Relaxed crystal structures

SrMnTc2O6 (Imm2), relaxed in r2SCAN+U:
{"group": "Imm2", "cell": {"a": 5.593, "b": 7.665, "c": 5.452}, "sites": [["Mn", "2a", 0, 0, 0.98], ["Sr", "2b", 0, 0.5, 0.021], ["Tc", "4d", 0, 0.2504, 0.5118], ["O", "2a", 0, 0, 0.3764], ["O", "2b", 0, 0.5, 0.588], ["O", "8e", 0.2324, 0.1929, 0.78]]}
